Relaxed structures from a DFT study of Ge on Si's site next to interstitial H in SiO2 (P3221)

They can include metastable forms, forms that only their symmetry keeps from distorting, and reference structures, such as a clean host or a free molecule. Many lattices were held, and may come from another functional. Learned potentials proposed many of the starting structures, and made any amorphous part.

A supercell with the defect (1 Ge, 1 H, 96 O and 47 Si atoms, charge +1), relaxed in r2SCAN:
145
Lattice="-12.2981 4.2602 0 -2.4596 -12.7805 0 7.3788 4.2602 10.8321" pbc="T T T"
Si -3.647 -6.225 0.003
Si -1.168 -1.921 0.025
O -4.644 -10.279 0.595
O -7.056 -6.057 0.61
O -2.157 -6.047 0.599
O -9.496 -1.768 0.626
O -4.612 -1.739 0.622
O -11.943 -5.953 0.712
O -7.118 2.505 0.651
O -12.056 2.773 0.752
H 0.192 0.396 0.949
O -2.278 -11.392 1.079
O -9.616 1.779 1.082
O -4.637 1.79 1.144
O -9.503 -6.785 1.165
O -4.604 -6.761 1.19
O -7.047 -2.497 1.173
O -2.165 -2.461 1.172
O -11.97 -2.446 1.163
Si -3.751 -10.828 1.798
Si -6.08 -6.539 1.806
Si -1.145 -6.501 1.776
Si -8.512 -2.267 1.808
Si -3.646 -2.273 1.801
Si -11.02 2.049 1.812
Si -6.099 2.002 1.802
Si -10.932 -6.544 1.854
O -11.514 -7.93 2.434
O -1.599 -7.908 2.427
O -9.042 -3.654 2.442
O -4.16 -3.674 2.408
O 0.682 -3.598 2.358
O -6.597 0.606 2.432
O -1.824 0.601 2.442
O -6.591 -7.929 2.451
O -3.396 -9.708 2.86
O -1.135 -5.381 2.943
O -10.868 -5.45 3.03
O -6.05 -5.41 2.963
O -3.615 -1.193 3.012
O 1.418 -1.163 3.028
O -8.465 -1.148 2.978
O -6.03 3.114 2.972
Si -7.55 -8.523 3.613
Si -2.543 -8.524 3.575
Si -9.959 -4.254 3.629
Si -5.088 -4.278 3.592
Si -0.186 -4.24 3.574
Si -7.523 -0.001 3.612
Si -2.713 -0.031 3.657
Si -9.944 4.255 3.653
O -8.487 -7.362 4.228
O -3.539 -7.413 4.173
O -10.921 -3.114 4.236
O 1.397 1.149 4.244
O -5.991 -3.118 4.256
O -1.092 -3.093 4.252
O -3.632 1.122 4.3
O -8.443 1.162 4.251
O -4.142 -4.916 4.738
O 0.798 -4.859 4.697
O -1.66 -9.143 4.77
O -9.023 -4.844 4.806
O -6.578 -0.608 4.774
O -1.688 -0.595 4.765
O -4.17 3.636 4.792
O -8.999 3.666 4.814
Si -8.52 -6.254 5.409
Si -3.603 -6.303 5.355
Si 1.314 -6.231 5.377
Si -6.055 -1.993 5.413
Si -1.127 -1.966 5.409
Si -8.502 2.259 5.438
Si 1.319 2.257 5.425
Si -3.643 2.264 5.455
O -2.144 -6.061 5.995
O -7.042 -6.048 6.017
O -9.521 -1.73 6.017
O 0.342 -1.711 6.022
O -2.15 2.483 6.026
O -4.592 -1.751 6.056
O -7.048 2.48 6.097
O 2.779 2.49 6.062
O -4.59 -6.848 6.514
O 0.322 -6.718 6.558
O -7.064 -2.48 6.582
O -2.106 -2.451 6.599
O 2.779 -2.502 6.589
O 0.305 1.749 6.574
O -7.049 6.021 6.587
O -4.596 1.79 6.672
Si -6.043 -6.59 7.16
Si -1.151 -6.524 7.184
Si -3.581 -2.257 7.21
Si -8.538 -2.244 7.191
Si 1.313 -2.239 7.209
Si -1.158 1.993 7.21
Si 3.784 1.984 7.223
Si -6.068 2.019 7.294
O -1.656 -7.91 7.84
O 3.226 -7.882 7.841
O -4.069 -3.684 7.792
O 0.749 -3.623 7.816
O -4.142 4.83 7.815
O -1.697 0.612 7.853
O 3.263 0.603 7.871
O -6.585 0.632 7.951
O -5.938 -5.482 8.335
O -1.121 -5.394 8.344
O 3.806 -5.39 8.372
O -3.561 -1.174 8.419
O 1.373 -1.135 8.389
O -1.09 3.123 8.365
O 3.842 3.102 8.391
O -6.039 3.155 8.448
Si -5.02 -4.309 8.926
Si 2.282 -8.495 8.999
Si -0.189 -4.24 8.977
Si -2.616 -0.005 9.031
Si 2.295 0.022 9.032
Si -7.633 0.056 9.033
Si -5.041 4.28 9.038
Si -0.153 4.274 9.001
O -6.047 -3.154 9.461
O 1.327 -7.356 9.625
O -1.126 -3.102 9.63
O 3.722 -3.043 9.62
O 1.357 1.189 9.634
O -1.089 5.444 9.613
O -3.558 1.136 9.675
O -5.883 5.481 9.721
O -4.149 -4.834 10.18
O 0.752 -4.849 10.15
O -1.679 -0.61 10.202
O 3.204 -0.563 10.239
O -4.076 3.664 10.173
O 0.756 3.675 10.198
O 5.681 3.713 10.197
O -6.814 -0.521 10.338
Ge -6.026 -1.99 10.72
Si 1.249 -6.237 10.784
Si -1.145 -2.003 10.814
Si -3.58 2.276 10.824
Si 1.299 2.288 10.82
Si -1.176 6.537 10.798
